Relaxed point defects in GaSe (P63mc)

Each is one defect in a periodic cell, named by the atoms that it adds and removes. Nearby atoms may have rearranged, and its site needn't be the most stable one. Unless it was free, the lattice is the bulk crystal's, which may come from another functional.

As in place of one Se atom (AsGa72Se71, charge -1), relaxed in r2SCAN+rVV10:
144
Lattice="11.264 0 0 5.632 9.7549 0 0 0 32.175" pbc="T T T"
Ga 5.621 3.242 0.047
Ga 9.382 3.244 0.045
Ga 13.133 3.244 0.045
Ga 7.503 6.499 0.046
Ga 11.257 6.497 0.045
Ga 15.008 6.497 0.045
Ga 9.379 9.749 0.045
Ga 13.132 9.747 0.045
Ga 16.889 9.75 0.043
Ga 5.62 3.241 2.478
Ga 9.381 3.244 2.478
Ga 13.135 3.245 2.477
Ga 7.503 6.5 2.478
Ga 11.258 6.498 2.478
Ga 15.009 6.498 2.477
Ga 9.38 9.749 2.477
Ga 13.133 9.747 2.477
Ga 16.887 9.748 2.476
Se 1.869 1.077 3.636
Se 5.626 1.076 3.64
Se 9.379 1.077 3.638
Se 3.748 4.331 3.638
Se 7.5 4.329 3.633
Se 11.258 4.329 3.637
Se 5.624 7.582 3.638
Se 9.381 7.583 3.638
Se 13.136 7.583 3.64
Se 0.002 0.002 6.929
Se 3.758 0.003 6.917
Se 7.512 0.002 6.918
Se 1.88 3.254 6.92
Se 5.635 3.254 6.915
Se 9.389 3.254 6.921
Se 3.757 6.506 6.919
Se 7.512 6.506 6.919
Se 11.267 6.507 6.917
Ga 3.758 2.169 8.085
Ga 7.509 2.169 8.085
Ga 11.265 2.172 8.091
Ga 5.633 5.418 8.085
Ga 9.388 5.421 8.085
Ga 13.142 5.421 8.085
Ga 7.515 8.671 8.089
Ga 11.265 8.672 8.084
Ga 15.015 8.67 8.089
Ga 3.752 2.168 10.518
Ga 7.511 2.168 10.518
Ga 11.263 2.169 10.522
Ga 5.632 5.42 10.517
Ga 9.385 5.417 10.517
Ga 13.142 5.417 10.517
Ga 7.51 8.67 10.519
Ga 11.263 8.672 10.516
Ga 15.018 8.67 10.52
Se 0.001 0 11.673
Se 3.754 0 11.671
Se 7.51 0 11.671
Se 1.876 3.252 11.674
Se 5.632 3.252 11.667
Se 9.388 3.253 11.675
Se 3.754 6.504 11.672
Se 7.511 6.504 11.673
Se 11.264 6.503 11.667
Se 3.754 2.173 14.969
Se 7.53 2.171 14.974
Se 11.278 2.174 14.987
Se 5.644 5.428 14.954
Se 9.401 5.415 14.98
Se 13.151 5.416 14.968
Se 7.513 8.689 14.973
Se 11.27 8.668 14.972
Se 15.032 8.686 14.972
Ga 3.764 0.009 16.134
Ga 7.517 0.004 16.133
Ga 5.641 3.254 16.112
Ga 3.763 6.514 16.115
Ga 7.522 6.518 16.121
Ga 11.281 6.5 16.137
Ga 0.01 0.012 16.194
Ga 1.888 3.258 16.19
Ga 9.404 3.251 16.193
Ga 5.645 3.251 18.54
Ga 7.529 6.525 18.546
Ga 15.027 6.52 18.541
Ga 3.761 0.01 18.568
Ga 7.521 0.007 18.567
Ga 11.272 0.131 18.635
Ga 9.504 3.189 18.632
Ga 13.057 3.199 18.628
Ga 11.28 6.495 18.568
Se 3.786 2.176 19.703
Se 7.503 2.174 19.702
Se 5.645 5.427 19.687
Se 9.385 5.435 19.697
Se 13.171 5.438 19.702
Se 7.525 8.668 19.707
Se 11.273 8.67 19.709
Se 15.02 8.664 19.706
As 11.284 2.179 19.9
Se 5.627 3.248 22.986
Se 1.886 3.257 22.98
Se 9.369 3.255 22.983
Se 7.503 6.499 22.985
Se 11.26 6.503 22.975
Se 15.014 6.5 22.983
Se 5.625 9.734 22.991
Se 9.385 9.75 22.979
Se 13.134 9.748 22.977
Ga 1.874 1.086 24.122
Ga 5.63 1.08 24.132
Ga 9.38 1.084 24.123
Ga 3.757 4.339 24.144
Ga 7.5 4.335 24.144
Ga 11.261 4.334 24.122
Ga 5.626 7.573 24.147
Ga 9.384 7.583 24.131
Ga 13.137 7.584 24.132
Ga 1.876 1.087 26.555
Ga 5.632 1.085 26.566
Ga 9.388 1.087 26.556
Ga 3.755 4.335 26.575
Ga 7.508 4.334 26.574
Ga 11.264 4.332 26.557
Ga 5.631 7.583 26.576
Ga 9.385 7.587 26.565
Ga 13.143 7.587 26.566
Se 3.749 0.002 27.73
Se 7.512 0.003 27.73
Se 11.263 0.004 27.731
Se 5.631 3.247 27.744
Se 9.389 3.247 27.734
Se 13.136 3.247 27.735
Se 7.51 6.502 27.742
Se 11.263 6.499 27.728
Se 15.016 6.502 27.744
Se 1.871 1.079 31.059
Se 5.625 1.078 31.059
Se 9.379 1.078 31.06
Se 3.748 4.329 31.061
Se 7.501 4.329 31.066
Se 11.258 4.33 31.059
Se 5.624 7.581 31.062
Se 9.381 7.583 31.06
Se 13.134 7.582 31.059

As in place of one Se atom (AsGa72Se71, charge +1), relaxed in r2SCAN+rVV10:
144
Lattice="11.264 0 0 5.632 9.7549 0 0 0 32.175" pbc="T T T"
Ga 5.599 3.216 0.032
Ga 9.353 3.211 0.029
Ga 13.107 3.211 0.029
Ga 7.472 6.457 0.029
Ga 11.231 6.455 0.029
Ga 14.988 6.458 0.029
Ga 9.349 9.712 0.031
Ga 13.113 9.712 0.03
Ga 16.861 9.715 0.028
Ga 5.601 3.216 2.467
Ga 9.353 3.208 2.466
Ga 13.107 3.21 2.466
Ga 7.472 6.457 2.466
Ga 11.232 6.454 2.467
Ga 14.99 6.46 2.465
Ga 9.348 9.713 2.468
Ga 13.116 9.715 2.467
Ga 16.862 9.716 2.465
Se 1.842 1.044 3.632
Se 5.601 1.044 3.622
Se 9.358 1.045 3.635
Se 3.722 4.294 3.629
Se 7.479 4.293 3.632
Se 11.231 4.288 3.632
Se 5.601 7.55 3.629
Se 9.352 7.543 3.625
Se 13.112 7.545 3.624
Se 0.005 0.004 7.004
Se 3.761 0.005 6.999
Se 7.513 0.006 7.001
Se 1.883 3.257 6.998
Se 5.636 3.256 6.999
Se 9.392 3.257 7
Se 3.76 6.508 7.002
Se 7.514 6.509 7.002
Se 11.271 6.51 7
Ga 3.758 2.171 8.156
Ga 7.513 2.173 8.156
Ga 11.269 2.174 8.156
Ga 5.636 5.42 8.158
Ga 9.393 5.424 8.156
Ga 13.146 5.422 8.157
Ga 7.517 8.676 8.157
Ga 11.268 8.676 8.158
Ga 15.02 8.675 8.158
Ga 3.755 2.169 10.593
Ga 7.515 2.171 10.594
Ga 11.267 2.171 10.592
Ga 5.635 5.423 10.595
Ga 9.391 5.421 10.593
Ga 13.143 5.42 10.595
Ga 7.512 8.675 10.592
Ga 11.267 8.676 10.596
Ga 15.022 8.675 10.594
Se 0.004 0.006 11.754
Se 3.757 0.003 11.755
Se 7.516 0.004 11.755
Se 1.879 3.253 11.755
Se 5.635 3.252 11.751
Se 9.394 3.254 11.754
Se 7.516 6.509 11.751
Se 11.268 6.507 11.755
Se 15.02 6.509 11.753
Se 3.786 2.232 15.024
Se 7.568 2.229 15.031
Se 5.672 5.474 14.986
Se 9.437 5.46 15.033
Se 13.182 5.463 15.023
Se 7.546 8.734 15.029
Se 11.31 8.725 15.008
Se 15.068 8.732 15.026
Se 11.31 2.223 15.071
Ga 5.676 3.313 16.147
Ga 3.801 6.554 16.148
Ga 7.547 6.553 16.149
Ga 0.042 0.048 16.216
Ga 3.804 0.06 16.162
Ga 7.552 0.056 16.167
Ga 1.926 3.313 16.217
Ga 9.432 3.307 16.228
Ga 11.313 6.563 16.167
Ga 3.795 0.058 18.595
Ga 7.556 0.055 18.601
Ga 5.676 3.31 18.575
Ga 3.801 6.559 18.574
Ga 7.551 6.56 18.575
Ga 11.312 6.556 18.599
Ga 11.308 0.123 18.672
Ga 9.492 3.273 18.685
Ga 13.133 3.274 18.673
Se 3.823 2.224 19.729
Se 7.53 2.225 19.729
Se 5.675 5.475 19.722
Se 9.416 5.497 19.728
Se 13.202 5.492 19.727
Se 7.563 8.705 19.729
Se 11.306 8.726 19.736
Se 15.055 8.704 19.73
As 11.317 2.223 19.828
Se 5.613 3.237 22.892
Se 9.369 3.237 22.884
Se 13.124 3.235 22.883
Se 7.492 6.492 22.884
Se 11.249 6.494 22.881
Se 15.002 6.496 22.884
Se 9.372 9.744 22.884
Se 13.13 9.742 22.879
Se 16.879 9.742 22.884
Ga 1.863 1.068 24.037
Ga 5.623 1.066 24.04
Ga 9.371 1.07 24.038
Ga 3.739 4.332 24.037
Ga 7.491 4.327 24.037
Ga 11.247 4.328 24.032
Ga 5.617 7.573 24.039
Ga 9.372 7.575 24.037
Ga 13.126 7.578 24.04
Ga 1.86 1.069 26.474
Ga 5.623 1.065 26.475
Ga 9.372 1.067 26.474
Ga 3.734 4.327 26.474
Ga 7.495 4.323 26.471
Ga 11.246 4.326 26.469
Ga 5.615 7.581 26.473
Ga 9.37 7.574 26.471
Ga 13.128 7.579 26.474
Se 5.614 3.238 27.618
Se 9.37 3.234 27.623
Se 13.122 3.237 27.623
Se 7.489 6.49 27.624
Se 11.249 6.491 27.625
Se 15.005 6.492 27.627
Se 9.37 9.741 27.626
Se 13.131 9.742 27.635
Se 16.879 9.742 27.632
Se 1.844 1.044 31.038
Se 5.599 1.046 31.048
Se 9.354 1.046 31.037
Se 3.722 4.293 31.037
Se 7.476 4.293 31.036
Se 11.231 4.291 31.035
Se 5.598 7.547 31.039
Se 9.352 7.544 31.043
Se 13.11 7.544 31.043

As in place of one Se atom (AsGa72Se71, atomic moments summing to 0.6 μB), relaxed in r2SCAN+rVV10:
144
Lattice="11.264 0 0 5.632 9.7549 0 0 0 32.175" pbc="T T T"
Ga 5.618 3.238 0.045
Ga 9.378 3.24 0.044
Ga 13.133 3.241 0.042
Ga 7.499 6.497 0.044
Ga 11.256 6.495 0.043
Ga 15.005 6.493 0.042
Ga 9.378 9.747 0.042
Ga 13.129 9.744 0.042
Ga 16.885 9.746 0.041
Ga 5.617 3.237 2.476
Ga 9.378 3.238 2.477
Ga 13.132 3.24 2.475
Ga 7.499 6.497 2.477
Ga 11.257 6.495 2.477
Ga 15.007 6.495 2.475
Ga 9.378 9.747 2.475
Ga 13.132 9.745 2.475
Ga 16.883 9.744 2.474
Se 1.866 1.073 3.635
Se 5.624 1.073 3.638
Se 9.378 1.072 3.638
Se 3.745 4.327 3.636
Se 7.498 4.325 3.63
Se 11.256 4.325 3.634
Se 5.621 7.579 3.637
Se 9.379 7.581 3.635
Se 13.134 7.581 3.637
Se 0.003 0.002 6.937
Se 3.759 0.003 6.932
Se 7.514 0.003 6.932
Se 1.88 3.254 6.931
Se 5.636 3.254 6.931
Se 9.391 3.254 6.932
Se 3.758 6.506 6.933
Se 7.513 6.507 6.934
Se 11.269 6.507 6.933
Ga 3.757 2.17 8.092
Ga 7.512 2.17 8.092
Ga 11.267 2.171 8.094
Ga 5.634 5.419 8.093
Ga 9.39 5.42 8.092
Ga 13.144 5.42 8.092
Ga 7.514 8.672 8.094
Ga 11.267 8.673 8.093
Ga 15.019 8.671 8.095
Ga 3.753 2.166 10.526
Ga 7.511 2.168 10.526
Ga 11.264 2.169 10.526
Ga 5.633 5.419 10.527
Ga 9.386 5.417 10.526
Ga 13.142 5.417 10.526
Ga 7.51 8.669 10.526
Ga 11.264 8.671 10.527
Ga 15.018 8.67 10.527
Se 0.002 0.002 11.683
Se 3.755 -0.001 11.685
Se 7.511 0 11.685
Se 5.633 3.25 11.682
Se 1.877 3.251 11.686
Se 9.39 3.251 11.686
Se 3.755 6.504 11.685
Se 7.512 6.504 11.685
Se 11.265 6.502 11.683
Se 3.761 2.174 14.986
Se 7.536 2.17 14.991
Se 11.282 2.175 15.025
Se 5.645 5.424 14.955
Se 9.41 5.412 14.994
Se 13.152 5.409 14.984
Se 7.519 8.68 14.995
Se 11.28 8.67 14.972
Se 15.042 8.68 14.988
Ga 3.777 0.004 16.138
Ga 5.647 3.259 16.119
Ga 3.768 6.503 16.12
Ga 7.521 6.502 16.126
Ga 11.285 6.509 16.139
Ga 13.155 9.754 16.138
Ga 0.015 0.003 16.187
Ga 1.9 3.257 16.186
Ga 9.401 3.254 16.189
Ga 5.651 3.252 18.545
Ga 3.768 6.511 18.546
Ga 3.769 0.003 18.572
Ga 7.529 -0.001 18.573
Ga 11.277 0.07 18.64
Ga 9.461 3.216 18.641
Ga 13.11 3.223 18.639
Ga 7.526 6.511 18.552
Ga 11.287 6.502 18.572
Se 3.799 2.17 19.708
Se 7.502 2.168 19.707
Se 5.645 5.422 19.694
Se 9.392 5.442 19.702
Se 13.175 5.441 19.71
Se 7.536 8.654 19.712
Se 11.279 8.671 19.716
Se 15.025 8.651 19.712
As 11.288 2.174 19.797
Se 5.624 3.243 22.964
Se 9.378 3.243 22.959
Se 13.135 3.244 22.958
Se 7.501 6.495 22.961
Se 11.259 6.498 22.958
Se 15.012 6.497 22.959
Se 9.382 9.748 22.958
Se 13.135 9.747 22.955
Se 16.888 9.747 22.963
Ga 1.875 1.078 24.114
Ga 5.629 1.074 24.117
Ga 9.377 1.077 24.114
Ga 3.75 4.333 24.117
Ga 7.502 4.33 24.118
Ga 11.258 4.332 24.112
Ga 5.625 7.578 24.117
Ga 9.381 7.581 24.115
Ga 13.137 7.582 24.116
Ga 1.875 1.081 26.549
Ga 9.383 1.079 26.548
Ga 11.261 4.332 26.549
Ga 5.628 7.584 26.55
Ga 9.382 7.583 26.549
Ga 13.14 7.585 26.55
Ga 5.63 1.077 26.551
Ga 3.749 4.332 26.552
Ga 7.506 4.331 26.552
Se 5.626 3.245 27.71
Se 9.383 3.244 27.709
Se 13.136 3.245 27.712
Se 3.752 6.499 27.712
Se 7.503 6.499 27.712
Se 11.26 6.499 27.708
Se 9.381 9.75 27.711
Se 13.14 9.751 27.713
Se 16.892 9.751 27.709
Se 1.868 1.075 31.055
Se 5.623 1.076 31.053
Se 9.375 1.074 31.055
Se 3.746 4.326 31.056
Se 7.498 4.326 31.063
Se 11.256 4.326 31.058
Se 5.621 7.578 31.057
Se 9.378 7.58 31.057
Se 13.132 7.579 31.053

Cr in place of one Ga atom (CrGa71Se72, charge +1, atomic moments summing to 1.9 μB), loosely relaxed in r2SCAN+rVV10:
144
Lattice="11.264 0 0 5.632 9.7549 0 0 0 32.175" pbc="T T T"
Ga 5.615 3.244 0.056
Ga 9.351 3.316 0.076
Ga 13.117 3.272 0.074
Ga 7.544 6.442 0.087
Ga 11.264 6.505 0.057
Ga 15.003 6.481 0.072
Ga 9.391 9.72 0.077
Ga 13.12 9.751 0.062
Ga 5.63 9.746 2.29
Ga 5.615 3.241 2.492
Ga 9.358 3.252 2.504
Ga 13.131 3.25 2.502
Ga 7.498 6.469 2.514
Ga 11.255 6.498 2.494
Ga 15.003 6.487 2.503
Ga 9.382 9.743 2.505
Ga 13.128 9.747 2.495
Se 1.845 1.063 3.594
Se 9.403 1.06 3.587
Se 5.62 7.607 3.591
Se 5.624 1.079 3.658
Se 3.746 4.323 3.667
Se 7.484 4.312 3.681
Se 11.247 4.332 3.653
Se 9.377 7.571 3.657
Se 13.129 7.581 3.658
Se 0.004 0.004 6.937
Se 3.756 0.007 6.925
Se 7.517 0.006 6.927
Se 1.88 3.251 6.924
Se 5.636 3.255 6.932
Se 9.393 3.252 6.927
Se 3.761 6.51 6.927
Se 7.512 6.511 6.929
Se 11.269 6.508 6.929
Ga 3.756 2.171 8.084
Ga 7.513 2.171 8.084
Ga 11.268 2.172 8.087
Ga 5.635 5.422 8.084
Ga 9.389 5.421 8.078
Ga 13.147 5.419 8.077
Ga 7.515 8.675 8.087
Ga 11.266 8.678 8.077
Ga 15.02 8.674 8.087
Ga 3.754 2.168 10.519
Ga 7.51 2.168 10.519
Ga 11.265 2.171 10.52
Ga 5.633 5.42 10.519
Ga 9.386 5.419 10.514
Ga 13.144 5.418 10.512
Ga 7.513 8.671 10.52
Ga 11.264 8.676 10.513
Ga 15.017 8.67 10.521
Se 0.002 0.002 11.674
Se 3.757 0.001 11.677
Se 7.509 0.001 11.677
Se 1.879 3.254 11.677
Se 5.633 3.253 11.675
Se 9.388 3.255 11.676
Se 3.754 6.504 11.676
Se 7.513 6.504 11.676
Se 11.267 6.506 11.667
Se 3.767 2.179 14.978
Se 7.522 2.179 14.983
Se 11.279 2.181 14.982
Se 5.645 5.433 14.983
Se 9.402 5.433 14.986
Se 13.153 5.432 14.98
Se 7.525 8.685 14.979
Se 11.277 8.683 14.978
Se 15.032 8.684 14.981
Ga 0.016 0.013 16.135
Ga 3.77 0.014 16.135
Ga 7.522 0.011 16.136
Ga 1.894 3.266 16.136
Ga 5.643 3.264 16.136
Ga 9.402 3.263 16.138
Ga 3.766 6.517 16.136
Ga 7.523 6.52 16.137
Ga 11.281 6.52 16.137
Ga 0.018 0.014 18.57
Ga 3.768 0.012 18.57
Ga 7.522 0.009 18.571
Ga 1.891 3.264 18.57
Ga 5.642 3.263 18.572
Ga 9.403 3.263 18.573
Ga 3.767 6.519 18.571
Ga 7.523 6.522 18.572
Ga 11.281 6.521 18.57
Se 3.764 2.177 19.727
Se 7.523 2.178 19.723
Se 11.279 2.178 19.728
Se 5.645 5.434 19.722
Se 9.403 5.434 19.721
Se 13.154 5.432 19.725
Se 7.523 8.686 19.73
Se 11.276 8.684 19.728
Se 15.035 8.686 19.726
Se 5.625 3.246 22.995
Se 9.381 3.247 22.989
Se 13.135 3.249 22.989
Se 7.504 6.499 22.988
Se 11.26 6.5 22.987
Se 15.012 6.5 22.986
Se 9.383 9.748 22.987
Se 13.136 9.748 22.986
Se 16.89 9.751 22.992
Ga 1.878 1.082 24.142
Ga 5.63 1.076 24.147
Ga 9.378 1.081 24.144
Ga 3.748 4.336 24.147
Ga 7.507 4.333 24.146
Ga 11.26 4.335 24.146
Ga 5.627 7.581 24.143
Ga 9.384 7.582 24.146
Ga 13.137 7.584 24.146
Ga 1.88 1.085 26.576
Ga 5.63 1.08 26.582
Ga 9.38 1.084 26.577
Ga 3.751 4.336 26.582
Ga 7.506 4.334 26.581
Ga 11.262 4.334 26.581
Ga 5.629 7.581 26.576
Ga 9.384 7.585 26.581
Ga 13.141 7.586 26.581
Se 1.875 3.247 27.738
Se 5.628 3.248 27.736
Se 9.383 3.248 27.736
Se 3.754 6.502 27.74
Se 7.504 6.501 27.737
Se 11.262 6.501 27.735
Se 5.629 9.752 27.726
Se 9.382 9.752 27.738
Se 13.14 9.752 27.739
Se 9.302 1.194 31.04
Se 7.479 4.326 31.049
Se 1.876 1.084 31.108
Se 5.611 1.076 31.064
Se 3.739 4.326 31.063
Se 11.25 4.339 31.073
Se 5.677 7.475 31.072
Se 9.377 7.573 31.074
Se 13.148 7.589 31.074
Cr 16.805 9.721 31.911

Cr in place of one Ga atom (CrGa71Se72, charge -1, atomic moments summing to 3.2 μB), relaxed in r2SCAN+rVV10:
144
Lattice="11.264 0 0 5.632 9.7549 0 0 0 32.175" pbc="T T T"
Ga 3.729 0.005 0.082
Ga 7.493 0.001 0.054
Ga 1.871 3.227 0.08
Ga 5.609 3.237 0.054
Ga 9.353 3.216 0.054
Ga 3.747 6.486 0.054
Ga 7.461 6.49 0.056
Ga 11.243 6.489 0.063
Ga 0.006 0 2.292
Ga 3.735 0.002 2.507
Ga 7.511 0.001 2.485
Ga 1.872 3.229 2.506
Ga 5.608 3.234 2.488
Ga 9.363 3.212 2.485
Ga 3.758 6.5 2.485
Ga 7.467 6.499 2.487
Ga 11.248 6.491 2.492
Se 9.389 1.057 3.64
Se 7.488 4.321 3.64
Se 11.242 4.321 3.645
Se 5.613 7.6 3.639
Se 9.366 7.572 3.647
Se 13.129 7.578 3.641
Se 1.861 1.072 3.655
Se 5.63 1.073 3.662
Se 3.747 4.335 3.662
Se 0.009 0.008 6.892
Se 3.763 0.009 6.885
Se 7.519 0.009 6.886
Se 1.886 3.258 6.885
Se 5.64 3.258 6.889
Se 9.397 3.258 6.888
Se 3.765 6.512 6.888
Se 7.518 6.513 6.889
Se 11.274 6.512 6.893
Ga 3.761 2.173 8.038
Ga 7.517 2.174 8.039
Ga 11.274 2.174 8.039
Ga 5.64 5.424 8.039
Ga 9.393 5.425 8.038
Ga 13.152 5.422 8.039
Ga 7.519 8.68 8.039
Ga 11.271 8.683 8.039
Ga 15.025 8.678 8.038
Ga 3.757 2.169 10.471
Ga 7.514 2.171 10.471
Ga 11.27 2.173 10.47
Ga 5.637 5.423 10.471
Ga 9.392 5.424 10.471
Ga 13.146 5.422 10.471
Ga 7.516 8.675 10.47
Ga 11.267 8.676 10.471
Ga 15.02 8.673 10.469
Se 0.005 0.004 11.635
Se 3.76 0.004 11.642
Se 7.515 0.004 11.641
Se 1.883 3.256 11.642
Se 5.636 3.255 11.637
Se 9.394 3.256 11.639
Se 3.76 6.509 11.64
Se 7.516 6.51 11.639
Se 11.271 6.509 11.64
Se 3.767 2.178 14.972
Se 7.522 2.179 14.977
Se 11.279 2.181 14.976
Se 5.644 5.433 14.976
Se 9.402 5.432 14.981
Se 13.153 5.432 14.974
Se 7.525 8.684 14.973
Se 11.276 8.683 14.972
Se 15.032 8.683 14.975
Ga 0.016 0.013 16.135
Ga 3.77 0.014 16.136
Ga 7.522 0.01 16.136
Ga 1.895 3.265 16.136
Ga 5.643 3.264 16.137
Ga 9.402 3.262 16.138
Ga 3.767 6.517 16.136
Ga 7.523 6.519 16.137
Ga 11.281 6.52 16.138
Ga 0.017 0.014 18.568
Ga 3.767 0.012 18.568
Ga 7.522 0.009 18.569
Ga 1.891 3.263 18.568
Ga 5.641 3.262 18.57
Ga 9.402 3.262 18.571
Ga 3.767 6.519 18.569
Ga 7.522 6.522 18.57
Ga 11.281 6.521 18.569
Se 3.763 2.177 19.731
Se 7.522 2.177 19.727
Se 11.279 2.178 19.732
Se 5.644 5.433 19.726
Se 9.402 5.434 19.725
Se 13.154 5.431 19.728
Se 7.522 8.686 19.734
Se 11.276 8.684 19.732
Se 15.035 8.686 19.73
Se 5.629 3.249 23.027
Se 9.383 3.247 23.022
Se 13.137 3.248 23.021
Se 3.753 6.501 23.022
Se 7.504 6.501 23.022
Se 11.261 6.501 23.019
Se 9.382 9.752 23.021
Se 13.139 9.754 23.022
Se 16.894 9.753 23.028
Ga 1.878 1.084 24.192
Ga 5.63 1.08 24.191
Ga 9.383 1.084 24.193
Ga 3.751 4.335 24.191
Ga 7.51 4.335 24.191
Ga 11.262 4.335 24.188
Ga 5.63 7.585 24.193
Ga 9.385 7.585 24.188
Ga 13.139 7.586 24.187
Ga 1.88 1.086 26.624
Ga 5.63 1.082 26.624
Ga 9.383 1.085 26.625
Ga 3.752 4.336 26.624
Ga 7.508 4.336 26.625
Ga 11.264 4.335 26.62
Ga 5.63 7.583 26.625
Ga 9.386 7.588 26.62
Ga 13.141 7.587 26.619
Se -0.001 -0.001 27.772
Se 5.629 3.25 27.777
Se 9.386 3.252 27.775
Se 13.139 3.251 27.778
Se 7.509 6.503 27.777
Se 11.263 6.503 27.772
Se 15.015 6.502 27.777
Se 9.384 9.753 27.778
Se 13.138 9.751 27.775
Se 9.238 1.141 31.012
Se 5.606 7.434 31.02
Se 1.949 1.126 31.084
Se 5.603 1.065 31.091
Se 3.728 4.32 31.09
Se 7.483 4.322 31.089
Se 11.251 4.313 31.105
Se 9.361 7.585 31.108
Se 13.118 7.573 31.093
Cr 16.846 9.731 31.959

Cr in place of one Ga atom (CrGa71Se72, charge -3, atomic moments summing to 3.4 μB), relaxed in r2SCAN+rVV10:
144
Lattice="11.264 0 0 5.632 9.7549 0 0 0 32.175" pbc="T T T"
Ga 9.376 3.15 0.048
Ga 3.828 6.534 0.049
Ga 7.418 6.542 0.049
Ga 3.672 0.038 0.05
Ga 7.572 0.045 0.05
Ga 1.867 3.157 0.05
Ga 5.617 3.242 0.053
Ga 11.254 6.495 0.064
Ga 16.877 9.739 2.331
Ga 3.676 0.03 2.49
Ga 7.548 0.032 2.49
Ga 1.865 3.164 2.49
Ga 5.615 3.239 2.483
Ga 9.376 3.162 2.488
Ga 3.806 6.519 2.489
Ga 7.427 6.535 2.488
Ga 11.25 6.49 2.485
Se 5.614 1.066 3.629
Se 3.732 4.327 3.627
Se 7.503 4.33 3.613
Se 11.252 4.311 3.624
Se 9.363 7.584 3.621
Se 13.139 7.583 3.615
Se 1.874 1.079 3.752
Se 9.356 1.076 3.753
Se 5.613 7.561 3.756
Se 0.008 0.006 6.923
Se 3.768 0.003 6.905
Se 7.508 0.003 6.907
Se 1.884 3.263 6.906
Se 5.637 3.256 6.895
Se 9.394 3.264 6.909
Se 7.522 6.508 6.909
Se 11.273 6.512 6.913
Se 15.018 6.506 6.909
Ga 3.76 2.173 8.054
Ga 7.512 2.175 8.052
Ga 11.271 2.181 8.062
Ga 5.637 5.422 8.051
Ga 9.397 5.428 8.071
Ga 13.143 5.423 8.071
Ga 7.524 8.675 8.062
Ga 11.267 8.677 8.073
Ga 15.016 8.675 8.06
Ga 3.753 2.176 10.486
Ga 7.514 2.177 10.485
Ga 11.266 2.18 10.491
Ga 5.635 5.428 10.483
Ga 9.392 5.433 10.499
Ga 13.139 5.431 10.5
Ga 7.517 8.685 10.491
Ga 11.265 8.685 10.503
Ga 15.014 8.685 10.489
Se 3.756 0.013 11.669
Se 7.515 0.013 11.667
Se 11.266 0.008 11.656
Se 1.88 3.257 11.664
Se 5.635 3.257 11.652
Se 9.39 3.258 11.663
Se 3.763 6.514 11.658
Se 7.51 6.515 11.659
Se 11.267 6.515 11.673
Se 3.765 2.186 14.973
Se 7.517 2.188 14.976
Se 11.275 2.188 14.975
Se 5.641 5.44 14.972
Se 9.398 5.441 14.977
Se 13.151 5.439 14.973
Se 7.521 8.692 14.972
Se 11.273 8.691 14.974
Se 15.027 8.692 14.973
Ga 0.013 0.013 16.139
Ga 3.766 0.015 16.141
Ga 7.52 0.014 16.14
Ga 1.892 3.266 16.14
Ga 5.641 3.268 16.142
Ga 9.397 3.264 16.141
Ga 3.766 6.519 16.138
Ga 7.518 6.519 16.139
Ga 11.279 6.52 16.14
Ga 1.887 3.246 18.566
Ga 5.642 3.244 18.568
Ga 9.4 3.243 18.566
Ga 3.765 6.495 18.564
Ga 7.516 6.494 18.565
Ga 11.28 6.495 18.565
Ga 5.64 9.745 18.564
Ga 13.155 9.747 18.566
Ga 9.395 9.753 18.567
Se 3.76 2.17 19.73
Se 7.521 2.167 19.727
Se 11.275 2.164 19.729
Se 5.639 5.42 19.73
Se 9.398 5.421 19.724
Se 13.152 5.42 19.731
Se 7.518 8.67 19.726
Se 11.273 8.67 19.724
Se 15.028 8.669 19.73
Se 1.876 3.242 23.005
Se 5.628 3.244 23.003
Se 9.381 3.243 23.005
Se 3.756 6.497 22.999
Se 7.503 6.497 23.003
Se 11.26 6.498 22.986
Se 5.629 9.748 23.016
Se 9.383 9.75 22.999
Se 13.14 9.752 22.996
Ga 1.881 1.077 24.181
Ga 5.632 1.075 24.169
Ga 9.38 1.078 24.181
Ga 3.755 4.33 24.172
Ga 7.506 4.328 24.176
Ga 11.262 4.335 24.166
Ga 5.631 7.576 24.181
Ga 9.388 7.579 24.164
Ga 13.138 7.581 24.158
Ga 1.877 1.093 26.614
Ga 5.631 1.091 26.603
Ga 9.385 1.093 26.615
Ga 3.75 4.341 26.606
Ga 7.509 4.341 26.611
Ga 11.262 4.34 26.601
Ga 5.631 7.59 26.616
Ga 9.388 7.591 26.599
Ga 13.137 7.591 26.592
Se 3.755 0.002 27.757
Se 7.505 -0.001 27.754
Se 11.263 0.005 27.767
Se 5.627 3.256 27.762
Se 9.386 3.26 27.768
Se 13.137 3.261 27.764
Se 7.512 6.509 27.765
Se 11.264 6.508 27.755
Se 15.009 6.509 27.758
Se 1.962 1.131 30.929
Se 9.266 1.14 30.909
Se 5.623 7.449 30.905
Se 5.621 1.061 31.117
Se 3.73 4.335 31.118
Se 7.505 4.331 31.125
Se 11.253 4.315 31.115
Se 9.365 7.586 31.117
Se 13.145 7.588 31.125
Cr 16.872 9.737 31.992
